Relaxed structures from a DFT study of these cases:
- a 2-atom Ir cluster on graphene
- a single Ir adatom on graphene
- a 3-atom Ir cluster on graphene
- a 4-atom Ir cluster on graphene
- a 5-atom Ir cluster on graphene
- a 6-atom Ir cluster on graphene

They can include metastable forms and reference structures, such as a clean host or a free molecule. Learned potentials proposed many of the starting structures, and made any amorphous part.

A slab (C50Ir6, net moment 4 μB), relaxed in rev-vdW-DF2:
56
Lattice="12.3195 0 0 6.1598 10.669 0 0 0 18.5679" pbc="T T F"
C 11.102 2.142 1.72
C 12.305 2.837 1.72
C 6.157 0.711 1.931
C 8.612 0.705 1.877
C 6.157 2.132 1.938
C 8.606 2.127 1.929
C 4.93 2.847 1.938
C 2.481 2.852 1.928
C 2.476 4.274 1.877
C 4.931 4.268 1.931
C 3.703 4.983 1.902
C 13.567 4.991 1.928
C 3.698 6.404 1.931
C 14.787 7.114 1.938
C 14.78 8.534 1.938
C 13.55 9.244 1.931
C 13.545 10.665 1.902
C 16 10.657 1.929
C 3.703 0.706 2.024
C 11.084 0.717 1.973
C 3.701 2.135 1.961
C 13.548 2.139 1.972
C 7.387 2.844 1.961
C 9.859 2.84 1.972
C 7.385 4.273 2.024
C 12.323 4.262 1.973
C 6.16 4.981 1.993
C 6.16 6.402 2.043
C 13.555 6.405 1.961
C 4.929 7.112 1.993
C 12.319 7.121 2.024
C 4.929 8.527 2.024
C 12.318 8.536 1.993
C 11.088 9.246 2.043
C 16.012 9.243 1.962
C 11.088 10.667 1.993
C 8.605 4.984 2.14
C 11.092 6.42 2.14
C 7.39 7.112 2.127
C 9.858 8.537 2.127
C 6.155 9.228 2.14
C 8.642 10.664 2.14
C 1.249 0.723 2.205
C 9.839 4.256 2.205
C 11.106 4.988 2.205
C 8.619 6.399 2.163
C 9.86 7.115 2.163
C 7.387 8.533 2.163
C 8.628 9.249 2.163
C 18.461 10.66 2.205
Ir 11.298 0.799 4.198
Ir 13.371 1.997 4.198
Ir 10.037 2.982 4.198
Ir 12.109 4.18 4.198
Ir 10.667 1.89 6.306
Ir 12.741 3.089 6.306
